Relaxed structures: amorphous SiO2/HfO2 with an oxide layer of 75% Al and 25% U

Each slab has the added oxide between SiO2 below and HfO2 above. Learned potentials melted, quenched and relaxed it. DFT then relaxed only its middle, for up to 12 steps.

A slab (Al6Hf24O111Si24U2), relaxed in r2SCAN:
167
Lattice="10.5 0 0 0 10.5 0 0 0 29" pbc="T T F"
O 3.78 10.468 5.144
O 1.109 0.936 5.222
O 9.047 0.356 5.433
O 6.567 9.819 5.402
O 8.426 7.992 5.561
Si 2.573 0.771 5.903
Si 8.095 9.594 5.935
Si 10.237 1.318 6.057
O 10.096 2.97 6.068
O 6.473 6.124 6.059
Si 5.128 10.182 6.068
O 3.135 2.263 6.242
O 8.878 5.301 6.306
Si 7.968 6.648 6.417
O 5.051 3.951 6.587
O 5.435 1.147 6.75
Si 4.541 2.48 7.038
Si 9.962 4.317 7.03
O 4.681 8.892 6.953
Si 5.628 5.337 7.21
O 0.673 5.413 7.309
O 2.347 10.496 7.339
O 8.275 9.634 7.547
O 10.433 0.871 7.612
O 2.32 7.533 7.728
O 4.578 6.407 7.818
O 7.896 7.128 7.986
Si 3.906 7.888 7.967
Si 0.96 6.769 8.203
O 10.276 7.886 8.191
Si 1.273 0.52 8.443
O 6.603 4.826 8.409
O 9.624 3.639 8.477
Si 8.754 8.41 8.499
O 4.354 2.448 8.644
O 1.948 1.782 9.208
O 0.59 5.917 9.605
O 3.874 8.302 9.563
Si 9.955 4.72 9.718
O 0.91 10.089 9.704
Si 3.333 2.292 9.852
Si 6.96 5.483 9.879
O 8.547 5.394 10.117
O 8.627 8.643 10.051
O 6.544 7.025 10.271
O 3.001 3.75 10.4
O 10.413 3.733 10.868
O 3.041 6.151 10.935
O 6.19 4.598 11.017
Si 3.202 7.757 10.978
Si 7.441 8.168 11.032
O 4.019 1.462 11.079
O 1.674 8.266 11.221
Si 1.052 9.767 11.308
O 6.672 9.519 11.401
Si 2.971 4.735 11.632
O 10.171 10.059 12.076
O 2.209 0.055 12.172
O 4.114 8.056 12.242
Si 0.113 3.769 12.443
O 8.098 7.507 12.379
Si 3.508 0.933 12.545
O 1.716 4.28 12.612
Si 5.82 4.599 12.583
O 4.184 4.521 12.72
O 10.392 2.275 12.918
Al 6.51 10.162 12.959
Al 9.655 0.767 13.207
O 6.414 3.255 13.238
O 4.734 10.457 13.231
O 9.779 4.866 13.267
O 7.698 0.928 13.429
O 6.252 5.929 13.403
O 3.182 2.065 13.612
Si 7.299 7.138 13.736
Al 4.54 8.657 13.76
O 6.386 8.576 13.949
Si 7.161 2.301 14.322
Hf 2.577 3.742 14.627
O 2.58 5.704 14.828
O 9.979 0.344 14.869
O 8.398 3.023 14.984
O 8.225 6.683 14.974
O 0.886 8.469 15.011
Hf 9.63 4.611 15.24
O 3.945 8.15 15.254
O 6.08 1.79 15.394
O 0.804 3.564 15.36
Al 1.504 6.899 15.464
O 3.652 3.265 16.319
O 0.05 6.195 16.256
U 0.212 9.821 16.374
O 6.184 6.815 16.641
O 2.124 0.02 16.674
Al 5.203 2.441 16.713
O 8.684 9.109 16.864
O 8.545 4.74 17.044
Hf 4.182 7.284 16.971
O 2.229 7.168 17.08
U 7.977 6.887 17.335
O 9.985 0.829 17.883
O 4.577 1.333 17.97
O 5.868 3.511 17.951
O 4.089 5.489 18.132
O 4.221 8.897 18.141
O 0.491 8.829 18.167
O 7.457 1.613 18.315
Hf 3.03 3.709 18.257
Hf 0.856 6.482 18.358
Hf 2.99 0.129 18.453
O 1.37 4.606 18.509
Hf 7.946 3.603 18.629
Hf 8.226 10.264 18.581
O 2.011 1.994 18.723
O 9.366 6.886 18.691
O 7.093 8.433 18.675
O 7.192 5.619 18.972
Hf 0.288 1.536 19.628
Hf 5.744 1.746 19.7
Hf 5.425 5.093 19.683
Hf 5.465 8.845 19.782
O 9.502 3.103 19.857
O 4.1 3.435 20.043
O 1.378 7.334 20.006
Al 0.65 8.931 20.039
O 1.621 10.382 19.964
O 6.764 10.484 20.024
O 9.562 10.24 20.143
O 4.264 0.025 20.183
O 4.751 6.978 20.184
O 6.754 3.426 20.278
O 0.143 1.689 21.816
O 5.396 1.689 21.822
O 0.146 5.185 21.814
O 5.395 5.191 21.823
O 0.145 8.686 21.816
O 5.399 8.686 21.82
O 2.871 1.692 22.018
O 8.116 1.69 22.01
O 2.869 5.193 22.017
O 8.118 5.193 22.009
O 2.868 8.694 22.018
O 8.12 8.69 22.01
Hf 3.985 3.443 22.307
Hf 9.233 3.441 22.296
Hf 3.982 6.944 22.308
Hf 9.235 6.941 22.297
Hf 3.984 10.442 22.309
Hf 9.233 10.442 22.298
Hf 1.397 1.691 23.402
Hf 6.65 1.689 23.404
Hf 1.397 5.189 23.403
Hf 6.652 5.191 23.404
Hf 1.395 8.69 23.404
Hf 6.652 8.688 23.404
O 0.103 3.441 23.77
O 2.545 3.441 23.83
O 5.357 3.443 23.779
O 7.798 3.441 23.823
O 0.103 6.941 23.771
O 2.543 6.941 23.831
O 5.356 6.946 23.778
O 7.8 6.939 23.827
O 0.104 10.441 23.771
O 2.544 10.442 23.833
O 5.358 10.44 23.779
O 7.8 10.44 23.826

A slab (Al6Hf24O111Si24U2), relaxed in r2SCAN:
167
Lattice="10.5 0 0 0 10.5 0 0 0 29" pbc="T T F"
O 0.8 4.905 5.247
O 2.121 7.28 5.23
O 3.674 9.359 5.536
O 4.831 1.484 5.64
O 0.813 2.128 5.592
O 10.127 7.461 5.601
O 3.021 3.514 5.707
Si 0.868 6.426 5.814
O 6.137 9.443 5.871
Si 1.425 3.586 5.995
O 0.05 10.174 6.005
Si 4.831 10.38 6.114
Si 3.241 7.932 6.202
Si 4.372 2.923 6.396
O 5.405 4.219 6.38
O 4.287 6.705 6.387
O 6.742 6.724 6.623
Si 9.913 8.779 6.555
Si 0.687 0.964 6.742
O 8.355 8.876 6.785
Si 6.857 8.357 6.867
Si 5.452 5.758 6.994
O 1.055 6.288 7.433
O 2.126 0.716 7.484
O 1.073 3.748 7.57
O 2.691 8.242 7.72
O 4.603 10.493 7.706
O 4.023 2.496 7.939
O 10.264 1.556 7.965
O 0.096 8.623 8.017
Si 3.498 0.993 8.337
Si 1.317 7.613 8.323
O 6.269 8.581 8.353
O 5.309 5.519 8.6
Si 0.381 2.865 8.725
O 9.602 3.691 9.265
O 6.302 0.616 9.521
Si 6.464 9.507 9.707
O 3.268 0.726 9.883
O 1.409 2.579 9.924
O 1.454 7.358 9.882
Si 5.813 4.777 9.956
O 5.488 3.179 10.075
O 7.432 4.877 10.153
O 7.94 9.355 10.41
Si 8.57 3.753 10.493
Si 6.289 1.847 10.592
O 7.831 2.333 10.761
Si 2.226 1.533 10.855
O 5.431 9.079 10.945
O 5.036 5.57 11.14
O 9.634 7.583 11.228
Si 0.741 7.322 11.316
O 1.137 0.462 11.399
Si 8.642 8.751 11.749
O 9.423 4.068 11.811
O 0.991 5.849 11.884
O 5.634 1.295 11.96
O 3.093 2.215 11.973
O 1.391 8.475 12.253
O 9.622 9.776 12.633
Si 0.8 9.951 12.598
Si 10.458 4.903 12.714
Si 4.898 5.512 12.741
O 7.381 8.239 12.695
U 5.523 9.281 13.021
Al 4.379 1.895 13.144
O 3.814 4.359 13.154
O 0.989 3.837 13.384
O 6.371 5.231 13.385
O 4.349 6.937 13.361
O 4.004 0.062 13.642
O 9.527 5.855 13.617
Si 2.486 3.817 13.991
O 1.317 10.487 14.025
Al 7.832 5.943 14.054
O 6.545 10.493 14.078
O 2.939 2.338 14.467
O 5.541 2.456 14.463
O 9.395 1.767 15.075
Al 2.727 0.731 15.238
O 2.431 4.834 15.231
Al 4.364 6.942 15.165
O 7.797 7.236 15.225
O 5.316 8.43 15.163
O 8.035 4.75 15.411
U 9.826 0.099 15.477
Al 5.905 1.026 15.554
O 10.191 8.864 15.636
Hf 6.328 3.882 15.816
O 5.067 5.502 15.858
O 4.265 0.655 16.304
O 1.329 0.842 16.349
O 0.604 6.288 16.322
O 7.537 10.286 16.253
Si 2.06 5.752 16.479
O 3.166 6.977 16.497
O 6.798 2.102 16.64
Hf 9.188 6.27 16.556
Hf 6.854 8.419 16.558
O 8.623 7.931 17.607
O 9.606 0.27 17.81
O 5.881 4.293 17.829
O 2.537 4.925 17.822
O 9.193 4.962 17.921
O 5.976 7.159 17.867
Hf 4.523 5.809 18.046
O 5.916 9.702 18.043
O 2.65 9.852 18.138
Hf 7.475 0.761 18.22
Al 4.199 0.464 18.431
Hf 1.091 0.784 18.378
O 2.927 1.836 18.817
O 0.517 2.627 18.947
O 5.615 1.55 18.962
O 8.042 2.437 19.154
O 0.584 7.69 19.31
Hf 2.287 3.649 19.502
Hf 9.445 3.905 19.513
O 4.005 7.307 19.455
Hf 9.249 8.553 19.539
Hf 6.191 3.374 19.588
Hf 5.834 8.422 19.642
Hf 2.324 8.567 19.616
O 4.255 4.527 19.828
O 7.808 10.134 19.923
O 7.634 7.576 20.013
O 0.769 10.146 20.04
O 7.638 4.725 20.126
O 0.739 4.827 20.096
O 4.256 9.941 20.057
O 2.452 3.608 21.67
O 5.95 3.61 21.672
O 9.451 3.605 21.674
O 2.452 8.856 21.686
O 5.95 8.858 21.686
O 9.451 8.854 21.684
O 2.452 0.882 21.873
O 5.955 0.883 21.875
O 9.452 0.877 21.878
O 2.451 6.135 21.871
O 5.957 6.134 21.875
O 9.454 6.132 21.871
Hf 0.702 5.02 22.156
Hf 4.203 5.022 22.156
Hf 7.704 5.02 22.159
Hf 0.704 10.268 22.169
Hf 4.202 10.27 22.169
Hf 7.701 10.268 22.171
Hf 2.453 2.359 23.255
Hf 5.953 2.358 23.256
Hf 9.453 2.354 23.258
Hf 2.453 7.601 23.265
Hf 5.954 7.603 23.267
Hf 9.454 7.601 23.265
O 0.705 3.649 23.627
O 7.699 3.647 23.628
O 4.199 3.65 23.627
O 0.703 8.896 23.641
O 4.201 8.896 23.641
O 7.698 8.894 23.642
O 0.703 1.21 23.688
O 4.203 1.211 23.686
O 7.703 1.209 23.691
O 0.702 6.454 23.687
O 4.202 6.455 23.685
O 7.708 6.454 23.689

A slab (Al6Hf24O111Si24U2), relaxed in r2SCAN:
167
Lattice="10.5 0 0 0 10.5 0 0 0 29" pbc="T T F"
O 8.537 1.519 5.253
O 7.627 9.33 5.289
O 7.318 6.586 5.355
O 8.149 4.062 5.528
O 9.685 7.836 5.485
O 0.241 3.421 5.596
O 1.026 5.926 5.759
Si 9.214 2.897 5.912
O 5.529 4.662 5.9
Si 8.112 7.9 5.919
Si 7.677 0.293 5.984
O 2.837 4.144 6.147
Si 7.079 5.138 6.089
Si 0.442 7.311 6.338
O 6.146 0.677 6.417
Si 1.261 4.443 6.397
O 1.574 8.473 6.603
Si 4.309 4.074 6.825
O 4.557 2.524 7.138
O 8.451 0.153 7.401
O 9.367 2.627 7.51
O 7.882 7.853 7.54
Si 5.653 1.527 7.736
O 7.405 5.312 7.681
O 10.353 6.924 7.788
O 3.285 7.091 7.901
O 0.984 4.418 8.016
Si 2.449 8.462 7.987
Si 8.473 1.536 8.27
O 7.002 2.208 8.339
O 4.376 4.827 8.26
O 3.362 9.729 8.335
Si 7.291 6.694 8.529
O 5.745 7.101 8.677
O 2.143 1.779 8.794
Si 4.351 6.326 8.836
O 4.856 0.99 9.034
Si 1.401 3.251 9.152
Si 10.482 7.713 9.214
O 1.416 8.434 9.238
Si 3.29 0.612 9.252
O 9.33 8.837 9.492
O 9.277 1.002 9.553
O 0.015 3.163 9.992
O 7.902 6.478 9.986
O 2.423 3.852 10.266
O 3.919 6.398 10.397
O 10.454 6.615 10.408
Si 9.18 10.152 10.441
O 3.101 0.301 10.842
Si 9.023 6.319 11.142
O 7.776 10.427 11.248
Si 9.926 3.419 11.46
O 9.028 4.76 11.618
O 10.287 9.926 11.594
O 6.494 2.245 11.81
Si 2.431 3.668 11.868
O 5.537 4.921 11.854
Si 4.264 5.891 11.895
O 9.099 2.166 11.976
Si 7.706 1.271 12.19
O 3.394 2.434 12.289
O 8.847 7.432 12.284
Si 3.354 0.777 12.385
O 0.82 3.64 12.399
O 2.991 5.022 12.506
Al 6.103 3.601 12.748
Al 9.943 8.695 12.711
O 4.404 7.037 13.006
O 4.666 0.105 13.079
O 2.139 0.432 13.386
O 7.727 0.911 13.74
O 10.431 5.766 14.056
O 0.256 8.45 14.158
O 6.445 3.754 14.403
Al 0.56 4.056 14.352
O 10.378 0.669 14.6
O 1.708 2.736 14.634
O 9.525 3.24 14.631
Si 1.396 1.135 14.661
Si 4.857 10.108 14.656
Al 8.925 1.554 14.777
Hf 4.074 6.971 14.928
O 6.285 9.468 15.034
O 3.834 8.897 15.058
O 4.516 0.966 15.526
O 2.225 6.471 15.49
U 0.059 7.001 15.568
O 4.123 4.79 15.726
O 5.981 6.617 15.683
O 1.966 0.668 16.149
Hf 6.062 4.513 16.147
Al 6.709 8.192 16.112
O 0.586 4.65 16.185
Al 9.539 3.564 16.384
O 8.444 8.054 16.365
O 8.543 1.879 16.484
O 8.24 4.714 16.669
O 0.745 8.12 16.8
Hf 2.61 5.122 17.019
U 3.482 1.403 17.301
O 5.198 2.815 17.452
O 2.462 3.139 17.628
O 3.91 6.451 17.809
O 6.319 8.453 17.87
O 4.222 10.2 17.868
O 10.091 3.092 18.03
O 9.77 6.579 18.113
O 9.869 10.136 18.102
O 6.305 4.971 18.228
Hf 8.756 1.375 18.418
Hf 8.486 8.432 18.356
Hf 8.384 5.103 18.66
O 1.718 5.077 18.99
O 7.492 10.389 19.006
O 1.951 1.224 19.155
O 7.661 3.013 19.182
Hf 5.358 6.616 19.165
O 7.519 6.819 19.309
Hf 0.964 3.119 19.428
Hf 5.707 3.25 19.405
O 1.798 8.37 19.416
Hf 5.569 9.996 19.356
Hf 0.79 10.053 19.529
Hf 0.698 6.743 19.57
O 4.845 1.406 19.82
O 10.038 1.451 20.021
O 4.626 4.857 20.031
O 4.714 8.354 20.027
O 9.798 8.398 20.029
O 9.885 4.827 20.056
O 0.619 3.119 21.645
O 5.866 3.124 21.624
O 0.617 6.624 21.648
O 5.864 6.628 21.627
O 0.618 10.126 21.646
O 5.864 10.135 21.623
O 3.337 3.126 21.828
O 8.591 3.121 21.832
O 3.335 6.628 21.824
O 8.592 6.625 21.835
O 3.335 10.127 21.826
O 8.591 10.124 21.83
Hf 4.454 1.377 22.107
Hf 9.709 1.373 22.127
Hf 4.453 4.878 22.108
Hf 9.706 4.873 22.13
Hf 4.452 8.379 22.105
Hf 9.707 8.375 22.129
Hf 1.873 3.123 23.227
Hf 7.114 3.122 23.213
Hf 1.873 6.625 23.227
Hf 7.114 6.626 23.214
Hf 1.873 10.125 23.228
Hf 7.114 10.126 23.212
O 0.578 1.377 23.604
O 3.022 1.374 23.644
O 5.822 1.382 23.584
O 8.264 1.372 23.646
O 0.576 4.875 23.604
O 3.021 4.877 23.642
O 5.821 4.879 23.581
O 8.26 4.872 23.645
O 0.578 8.376 23.604
O 3.022 8.375 23.643
O 5.822 8.384 23.577
O 8.262 8.376 23.647

A slab (Al6Hf24O111Si24U2), relaxed in r2SCAN:
167
Lattice="10.5 0 0 0 10.5 0 0 0 29" pbc="T T F"
O 0.289 7.352 5.241
O 8.168 8.371 5.239
O 7.539 0.433 5.399
O 8.546 5.795 5.449
O 2.95 8.216 5.446
O 5.524 9.154 5.371
O 7.878 3.098 5.775
Si 9.219 7.242 5.774
Si 7.068 9.426 5.841
O 3.415 0.221 6.101
O 10.325 4.081 6.146
Si 4.06 9.236 6.1
O 9.895 1.526 6.168
Si 1.636 7.568 6.167
Si 8.265 1.59 6.276
O 1.94 2.366 6.294
Si 8.732 4.411 6.267
Si 0.412 2.685 6.711
O 2.099 6.208 6.94
Si 2.875 1.327 7.145
O 9.375 7.399 7.391
O 1.203 8.597 7.357
O 7.112 9.356 7.473
O 4.313 8.902 7.652
O 4.19 2.051 7.791
O 8.316 4.594 7.811
O 7.849 1.303 7.855
O 9.588 9.929 8.105
Si 10.303 8.498 8.155
O 1.874 0.763 8.335
O 0.317 2.795 8.34
O 5.764 4.244 8.34
O 3.12 4.274 8.365
Si 2.657 5.803 8.415
Si 8.041 10.284 8.441
Si 4.426 3.384 8.694
Si 7.129 4.87 8.892
O 3.954 6.67 8.87
Si 3.967 8.297 9.139
Si 1.007 1.726 9.308
O 1.484 5.784 9.51
O 7.329 6.349 9.466
O 10.488 8.178 9.722
O 2.54 8.64 9.876
O 7.771 9.905 9.962
O 10.369 0.956 10.139
O 4.801 2.979 10.219
O 5.005 8.854 10.255
O 1.973 2.455 10.39
O 7.169 4.203 10.54
O 7.129 1.673 10.79
O 9.746 5.339 10.783
Si 1.206 8.424 10.772
Si 0.78 5.656 10.962
Al 8.146 5.911 10.955
Si 6.182 2.942 11.102
Si 7.581 0.229 11.332
Si 10.469 0.521 11.7
O 1.192 7.074 11.693
Si 4.916 9.592 11.712
O 0.92 9.709 11.719
O 4.129 0.482 11.764
Si 1.714 2.868 11.934
O 1.399 4.483 11.945
O 8.947 0.299 12.2
O 6.457 9.973 12.212
O 8.061 6.831 12.37
O 0.577 1.813 12.493
O 5.712 2.815 12.617
O 2.941 2.816 12.946
O 4.46 8.602 12.924
Al 4.344 1.746 12.966
Si 7.844 6.72 13.947
O 3.966 5.128 14.12
O 6.955 5.413 14.248
O 10.111 9.271 14.245
O 0.421 4.42 14.531
O 7.186 8.099 14.479
O 4.291 0.972 14.578
U 2.237 4.853 14.647
Hf 5.372 8.787 14.631
O 9.248 6.461 14.835
O 1.557 6.813 14.909
Al 0.04 7.731 14.993
O 7.74 0.075 15.436
O 5.021 6.987 15.386
O 2.365 2.695 15.648
U 9.535 0.183 15.662
O 4.97 3.18 15.685
Hf 5.699 4.974 15.702
Si 3.882 2.012 15.787
O 9.753 2.568 16.007
O 0.813 0.502 16.138
Hf 9.463 4.638 16.16
O 4.148 9.099 16.279
O 7.48 4.125 16.469
O 10.295 8.463 16.571
Al 0.904 2.529 16.713
O 3.352 5.269 16.723
O 0.849 4.37 17.121
Hf 3.972 7.131 17.107
O 3.843 1.378 17.256
O 5.802 5.838 17.727
O 9.053 5.698 17.819
O 2.1 7.271 17.971
Hf 4.353 10.11 18.003
Hf 0.909 8.872 18.132
O 9.127 10.447 18.055
O 6.251 0.088 18.273
O 0.725 1.898 18.339
Hf 7.301 4.139 18.486
O 2.414 10.107 18.539
Hf 2.134 5.103 18.749
O 4.737 8.187 18.696
Al 7.676 9.704 18.8
O 8.865 3.135 19.015
O 6.051 2.851 19.122
O 2.696 3.334 19.236
O 7.545 8.028 19.264
Hf 9.55 1.395 19.491
O 10.316 8.261 19.537
Hf 2.337 1.442 19.579
Hf 9.306 6.618 19.575
Hf 5.764 6.756 19.622
Al 5.984 1.299 19.836
O 0.546 5.498 19.949
O 4.033 5.742 19.867
O 4.293 0.602 19.988
O 7.661 0.453 20.142
O 7.474 5.513 20.054
O 0.653 0.405 20.212
O 2.363 1.546 21.738
O 5.859 1.543 21.736
O 9.362 1.54 21.736
O 2.355 6.794 21.732
O 5.862 6.791 21.734
O 9.364 6.791 21.734
O 2.361 4.268 21.927
O 5.862 4.266 21.927
O 9.362 4.263 21.923
O 2.362 9.52 21.928
O 5.861 9.516 21.926
O 9.362 9.515 21.925
Hf 0.613 0.136 22.219
Hf 4.112 0.136 22.22
Hf 7.612 0.133 22.218
Hf 0.611 5.385 22.216
Hf 4.111 5.383 22.215
Hf 7.613 5.383 22.216
Hf 2.361 2.8 23.32
Hf 5.861 2.798 23.319
Hf 9.362 2.799 23.318
Hf 2.36 8.048 23.316
Hf 5.861 8.048 23.316
Hf 9.362 8.047 23.317
O 0.612 1.508 23.691
O 4.112 1.509 23.692
O 7.611 1.507 23.688
O 0.609 3.95 23.745
O 7.613 3.949 23.746
O 4.111 3.95 23.745
O 0.611 6.757 23.69
O 4.107 6.758 23.683
O 7.613 6.757 23.686
O 0.61 9.199 23.746
O 4.112 9.198 23.745
O 7.611 9.198 23.745

A slab (Al6Hf24O111Si24U2), relaxed in r2SCAN:
167
Lattice="10.5 0 0 0 10.5 0 0 0 29" pbc="T T F"
O 8.62 4.161 5.207
O 5.714 4.137 5.399
O 0.747 5.16 5.365
O 2.702 7.331 5.492
O 5.277 7.773 5.678
O 3.892 2.138 5.827
O 7.341 6.293 5.816
Si 7.195 4.681 5.877
Si 10.064 4.243 6.026
O 3.81 9.864 6.004
O 3.202 4.806 6.115
Si 2.022 5.938 6.082
Si 4.367 3.67 6.249
Si 3.845 8.242 6.246
O 0.061 2.708 6.375
Si 6.628 7.547 6.532
O 7.486 8.92 6.465
O 9.301 0.423 6.645
Si 3.911 0.792 6.785
Si 8.727 9.537 7.296
O 7.202 4.192 7.415
O 9.757 8.275 7.378
Si 9.943 1.676 7.5
O 9.688 4.899 7.478
O 1.394 6.51 7.464
O 2.667 0.768 7.795
O 5.21 1.019 7.781
O 4.679 3.568 7.839
O 3.847 7.892 7.85
O 6.277 7.185 8.099
Si 0.535 7.675 8.185
Si 8.517 4.153 8.335
O 1.433 8.998 8.428
O 8.979 2.593 8.451
O 0.371 0.977 8.631
O 8.257 10.079 8.746
Si 1.675 0.043 8.832
Si 5.148 2.332 8.767
Si 4.896 7.31 8.957
O 6.685 1.968 9.384
O 0.032 6.999 9.524
O 8.304 4.789 9.796
O 4.184 6.152 9.818
O 5.118 8.661 9.821
Si 7.656 0.697 9.856
O 4.315 2.29 10.147
O 1.597 3.835 10.054
O 1.972 0.054 10.402
O 8.785 1.299 10.88
O 6.882 10.232 10.903
Si 10.401 7.28 11.112
Si 5.561 9.364 11.182
U 0.907 2.771 11.326
Si 8.311 5.328 11.341
Hf 2.916 6.166 11.412
O 2.806 8.147 11.366
O 0.232 8.846 11.38
O 8.899 6.834 11.477
Si 1.774 9.376 11.559
O 4.497 0.015 11.652
Si 4.23 1.618 11.651
O 0.966 6.329 11.82
O 6.792 5.533 11.887
O 2.673 1.934 11.959
O 9.301 4.276 12.155
O 5.854 8.158 12.205
Al 8.785 1.096 12.627
O 0.057 1.749 12.637
O 1.879 4.171 12.686
O 4.346 6.02 12.714
Si 5.855 6.624 12.711
O 5.128 2.312 12.829
O 1.867 10.175 12.924
O 8.279 2.416 13.849
O 8.326 10.441 13.805
Al 9.247 3.872 13.902
O 6.394 6.737 14.215
Si 1.907 4.112 14.321
Si 1.891 9.899 14.518
Hf 5.07 2.76 14.743
O 8.443 5.098 14.746
O 0.385 3.417 14.758
O 1.962 5.612 14.8
O 1.028 8.566 14.756
O 3.135 3.188 14.878
O 3.432 9.644 14.93
Al 7.976 1.079 15.061
O 5.981 4.371 15.23
Si 7.02 5.643 15.214
O 1.405 0.706 15.336
Al 1.315 7.055 15.487
O 6.278 1.345 15.726
Al 0.398 1.966 15.923
O 10.265 6.48 16.113
O 9.259 1.357 16.297
Al 3.862 8.747 16.314
O 7.226 6.484 16.602
O 2.733 7.366 16.606
O 5.592 8.99 16.553
O 1.152 2.412 17.463
Hf 5.888 0.356 17.641
O 7.745 9.698 17.63
O 8.402 4.202 17.653
O 3.592 9.8 17.742
O 4.006 4.526 17.797
U 9.367 5.983 17.805
Hf 6.645 7.9 17.945
O 0.976 5.056 18.025
O 4.421 1.742 18.134
O 0.649 10.325 18.05
Hf 2.388 0.94 18.214
Hf 2.792 6 18.199
Hf 9.138 0.511 18.311
O 10.362 7.599 18.381
O 4.8 7.192 18.54
O 7.276 1.594 18.583
O 7.974 6.861 19.009
O 9.68 2.196 19.379
Hf 4.214 3.423 19.38
Hf 7.911 3.368 19.43
Hf 0.792 3.51 19.367
O 5.79 9.659 19.386
O 2.342 7.53 19.507
Hf 3.998 8.729 19.544
Hf 0.729 8.909 19.523
O 2.407 2.249 19.695
O 6.059 4.146 19.845
O 9.551 4.713 19.911
O 2.622 4.758 19.958
O 9.531 9.928 19.98
O 2.462 10.111 19.96
O 0.765 3.505 21.596
O 4.264 3.51 21.594
O 7.772 3.504 21.596
O 0.768 8.754 21.604
O 4.267 8.758 21.601
O 7.776 8.753 21.605
O 0.764 0.782 21.799
O 4.266 0.784 21.793
O 7.769 0.78 21.798
O 0.767 6.032 21.797
O 4.268 6.036 21.789
O 7.769 6.033 21.793
Hf 2.518 4.922 22.077
Hf 6.017 4.923 22.077
Hf 9.518 4.919 22.082
Hf 2.514 10.17 22.086
Hf 6.016 10.171 22.085
Hf 9.518 10.168 22.09
Hf 0.765 2.259 23.184
Hf 4.265 2.26 23.178
Hf 7.766 2.257 23.182
Hf 0.768 7.505 23.188
Hf 4.269 7.506 23.183
Hf 7.771 7.504 23.187
O 6.014 3.553 23.548
O 2.516 1.114 23.608
O 6.014 1.113 23.606
O 9.514 1.111 23.612
O 2.515 3.554 23.552
O 9.515 3.553 23.557
O 2.521 6.359 23.605
O 6.018 6.36 23.605
O 9.517 6.358 23.609
O 2.516 8.802 23.56
O 6.019 8.802 23.557
O 9.521 8.8 23.567
